Relaxed structures: amorphous SiO2/HfO2 with an oxide layer of 75% Yb and 25% La

Each slab has the added oxide between SiO2 below and HfO2 above. Learned potentials melted, quenched and relaxed it. DFT then relaxed only its middle, for up to 12 steps.

A slab (Hf24La2O108Si24Yb6), relaxed in r2SCAN:
164
Lattice="10.5 0 0 0 10.5 0 0 0 29" pbc="T T F"
O 7.371 4.934 5.188
O 4.651 5.591 5.16
O 1.428 1.684 5.435
O 9.384 2.866 5.429
O 2.756 3.813 5.396
O 6.246 7.569 5.374
O 9.777 0.232 5.699
Si 6.162 5.963 5.677
O 4.251 1.66 5.862
Si 10.389 1.69 6.003
O 6.855 2.518 6.039
Si 8.045 3.649 6.016
Si 3.29 5.213 5.978
O 2.093 6.323 5.991
O 6.211 10.37 6
Si 2.782 2.344 6.084
O 8.3 8.687 6.148
O 0.492 8.458 6.338
Si 6.706 8.83 6.32
Si 5.757 1.38 6.475
Si 9.676 9.382 6.583
Si 1.117 7.121 7.029
O 6.214 5.723 7.282
O 8.59 4.231 7.456
O 3.717 4.89 7.508
O 10.267 6.33 7.515
O 10.495 1.789 7.635
O 2.528 2.356 7.702
O 6.161 8.542 7.817
O 5.701 1.542 8.088
O 9.468 9.701 8.154
O 0.676 4.146 8.32
Si 9.78 4.975 8.281
Si 5.046 5.304 8.314
O 2.06 7.514 8.3
Si 1.121 2.605 8.476
O 5.266 3.945 9.208
O 4.925 6.641 9.222
Si 5.317 8.221 9.15
O 3.902 9.041 9.259
Si 5.648 2.371 9.502
Si 2.376 8.489 9.542
O 1.153 9.572 9.61
O 9.163 5.331 9.676
Si 10.033 9.725 9.658
O 1.35 2.292 10.035
O 7.124 2.518 10.185
O 9.152 8.528 10.335
O 6.382 8.71 10.281
O 9.674 0.537 10.54
O 4.764 1.488 10.595
O 2.369 7.794 11.011
Si 7.734 8.283 11.044
Si 8.9 5.61 11.216
O 7.578 6.625 11.248
Si 1.601 2.654 11.611
Si 7.425 2.971 11.726
O 8.473 4.214 11.883
Si 4.164 0.886 12.017
O 1.843 4.167 11.997
O 10.04 6.383 11.956
O 4.585 7.037 11.97
Si 9.624 1.011 12.1
O 3.877 9.761 12.065
O 2.727 1.631 12.209
Si 3.485 8.165 12.253
O 8.189 1.693 12.395
O 0.282 2.108 12.417
O 6.092 3.448 12.476
O 7.628 8.845 12.542
Yb 1.345 6.063 12.802
Yb 6.288 6.698 13.098
O 9.96 10.308 13.134
O 4.995 1.172 13.395
O 2.482 7.845 13.502
O 5.287 8.212 14.159
Hf 8.654 9.241 14.275
Hf 5.444 3.159 14.39
O 5.781 5.189 14.59
O 0.372 6.328 14.703
O 8.053 7.362 14.736
La 1.168 0.818 14.961
Yb 5.282 10.081 14.977
O 3.666 3.074 15.213
O 7.487 10.42 15.202
O 9.626 1.589 15.439
O 6.86 2.281 15.415
Yb 1.796 7.771 15.641
O 10.388 9.147 15.569
O 3.13 9.848 15.754
Yb 5.25 6.891 15.877
Hf 9.399 6.684 16.09
Si 8.189 1.615 16.176
O 3.251 6.438 16.202
O 5.837 8.773 16.611
La 3.381 4.304 17.173
O 0.481 6.752 17.239
O 8.251 2.833 17.367
O 8.329 5.649 17.431
O 8.381 0.449 17.519
O 1.453 0.737 17.491
O 8.678 8.309 17.468
O 5.468 5.701 17.638
O 5.129 0.452 17.686
O 5.311 3.154 17.677
Hf 3.324 9.916 17.851
O 1.704 8.728 17.973
Hf 10.347 9.489 17.99
Hf 6.923 4.244 18.094
Hf 6.849 9.551 18.062
O 4.245 8.401 18.654
O 3.121 2.804 18.993
O 10.338 2.808 19.142
Hf 5.077 1.828 19.198
Hf 8.65 1.801 19.241
Yb 1.424 6.892 19.19
Hf 8.701 6.852 19.217
Hf 1.466 1.746 19.29
Hf 5.114 6.794 19.313
O 6.879 8.013 19.301
O 10.167 8.223 19.492
O 10.22 0.324 19.587
O 6.915 2.868 19.587
O 3.347 5.784 19.585
O 6.773 0.342 19.685
O 3.246 0.378 19.659
O 6.902 5.525 19.729
O 10.233 5.656 19.753
O 1.547 1.524 21.35
O 5.042 1.523 21.344
O 8.551 1.526 21.342
O 1.548 6.773 21.346
O 5.045 6.774 21.346
O 8.549 6.777 21.344
O 1.546 4.251 21.54
O 5.043 4.252 21.535
O 8.545 4.254 21.537
O 1.548 9.5 21.538
O 5.044 9.502 21.542
O 8.547 9.506 21.538
Hf 3.295 0.12 21.835
Hf 6.795 0.119 21.829
Hf 10.299 0.122 21.831
Hf 3.294 5.372 21.831
Hf 6.794 5.371 21.829
Hf 10.295 5.371 21.829
Hf 1.545 2.787 22.931
Hf 5.043 2.786 22.925
Hf 8.545 2.785 22.924
Hf 1.546 8.036 22.929
Hf 5.045 8.035 22.93
Hf 8.547 8.038 22.926
O 3.296 1.497 23.304
O 6.796 1.496 23.295
O 10.296 1.496 23.301
O 3.295 6.746 23.301
O 6.797 6.746 23.298
O 10.296 6.748 23.298
O 3.295 3.938 23.357
O 6.792 3.936 23.351
O 10.293 3.937 23.355
O 3.294 9.187 23.362
O 6.796 9.187 23.355
O 10.296 9.189 23.355

A slab (Hf24La2O108Si24Yb6), relaxed in r2SCAN:
164
Lattice="10.5 0 0 0 10.5 0 0 0 29" pbc="T T F"
O 0.847 8.879 5.04
O 0.932 1.259 5.256
O 0.265 6.257 5.367
O 2.784 7.264 5.382
Si 1.23 7.497 5.81
Si 0.783 10.255 5.891
O 1.045 3.868 5.961
O 8.918 4.305 6.029
O 5.348 8.243 5.992
O 4.71 5.647 6.12
Si 4.135 7.156 6.239
Si 10.377 4.962 6.274
Si 1.398 2.364 6.385
O 9.794 10.191 6.487
O 8.168 1.87 6.611
O 2.973 2.084 6.686
O 4.761 0.127 6.777
O 6.418 3.913 6.807
O 2.071 10.156 6.909
Si 7.937 3.423 6.984
O 7.31 9.97 6.992
Si 5.804 9.42 7.06
Si 8.584 0.428 7.234
Si 3.33 0.616 7.316
Si 5.347 4.935 7.436
O 1.03 7.616 7.44
O 0.608 2.029 7.766
O 10.328 5.417 7.836
O 3.703 7.353 7.798
O 4.253 4.157 8.345
O 5.888 6.121 8.458
O 8.192 3.64 8.557
Si 0.256 6.779 8.605
O 5.713 8.797 8.564
O 9.165 0.664 8.756
O 3.46 0.611 8.923
Si 4.938 7.411 8.854
Si 0.947 2.627 9.241
O 9.801 7.792 9.421
O 2.426 3.002 9.498
O 1.49 6.468 9.71
O 10.424 3.662 9.83
Si 3.84 3.727 9.854
O 0.757 1.204 10.122
Si 8.794 3.596 10.097
O 1.449 9.291 10.118
Si 2.308 0.189 10.151
O 4.158 7.393 10.238
Si 9.55 0.813 10.263
O 4.812 2.777 10.642
Si 2.838 6.498 10.643
Si 10.492 8.622 10.681
O 8.672 2.047 10.789
O 3.389 4.994 10.76
O 9.561 9.946 11.058
O 8.513 4.639 11.229
O 6.151 10.276 11.528
O 2.873 0.57 11.568
O 0.016 7.756 11.99
O 2.62 7.127 12.107
Yb 4.853 1.416 12.193
Si 6.04 9.181 12.676
O 6.694 7.747 12.913
O 4.413 9.045 12.974
O 6.511 2.268 13.235
O 10.21 2.307 13.16
La 9.675 4.57 13.309
Si 3.183 8.062 13.277
O 6.799 4.918 13.696
Yb 8.482 1.186 13.775
La 1.407 0.917 13.895
O 2.016 8.967 13.93
O 3.585 2.003 14.045
Yb 10.47 8.098 14.02
O 6.598 10.107 13.97
O 9.853 10.11 14.114
O 1.141 5.938 14.242
Si 6.75 3.434 14.336
O 8.976 6.665 14.423
Hf 7.082 6.643 14.591
O 3.594 7.146 14.58
O 8.284 3.106 14.819
Si 2.407 6.105 15.215
Si 6.306 9.825 15.547
O 5.695 3.368 15.565
O 3.288 4.832 15.596
Hf 3.639 2.898 15.789
O 6.392 8.201 15.793
O 1.749 0.134 16.063
O 4.872 10.34 16.108
Yb 3.102 9.06 16.203
O 7.373 0.213 16.337
O 1.699 2.914 16.356
O 7.066 5.83 16.513
O 1.889 7.096 16.462
O 4.499 2.288 17.627
Yb 6.338 3.955 17.596
O 4.495 8.334 17.741
Hf 6.269 7.221 17.788
Yb 0.603 0.234 17.86
O 9.898 2.072 17.872
O 9.961 8.801 17.877
O 0.107 5.443 18.047
O 5.01 5.586 17.986
Hf 6.241 0.407 18.111
O 7.16 2.086 18.1
Hf 0.902 3.419 18.093
Hf 0.889 7.379 18.266
O 6.979 9.05 18.331
O 2.089 9.174 18.305
O 1.845 1.663 18.886
O 2.584 4.048 19.038
O 7.836 6.931 19.111
O 7.837 4.07 19.21
Hf 3.634 2.192 19.436
Hf 8.686 2.094 19.458
Hf 9.145 5.469 19.527
O 2.481 6.983 19.471
Hf 3.678 8.734 19.466
Hf 8.695 9.033 19.48
O 4.605 0.235 19.608
Hf 3.865 5.477 19.551
O 7.601 0.341 19.721
O 10.091 0.14 19.908
O 4.957 3.723 19.995
O 10.259 3.655 19.987
O 5.033 7.253 20.007
O 10.239 7.297 19.998
O 3.783 1.983 21.598
O 9.03 1.981 21.595
O 3.778 5.475 21.6
O 9.027 5.475 21.602
O 3.781 8.974 21.602
O 9.03 8.972 21.6
O 1.056 1.978 21.795
O 6.307 1.976 21.79
O 1.053 5.477 21.804
O 6.305 5.475 21.797
O 1.056 8.974 21.798
O 6.306 8.975 21.795
Hf 5.194 0.226 22.084
Hf 10.444 0.226 22.082
Hf 5.19 3.725 22.083
Hf 10.441 3.726 22.087
Hf 5.191 7.224 22.084
Hf 10.441 7.226 22.09
Hf 2.528 1.977 23.182
Hf 7.778 1.977 23.179
Hf 2.527 5.475 23.187
Hf 7.776 5.474 23.185
Hf 2.527 8.974 23.186
Hf 7.776 8.974 23.183
O 9.069 0.228 23.549
O 1.381 0.227 23.608
O 3.821 0.228 23.554
O 6.63 0.228 23.608
O 1.378 3.724 23.614
O 3.819 3.725 23.557
O 6.628 3.724 23.608
O 9.069 3.725 23.559
O 1.378 7.228 23.618
O 3.818 7.225 23.555
O 6.628 7.226 23.611
O 9.068 7.226 23.56
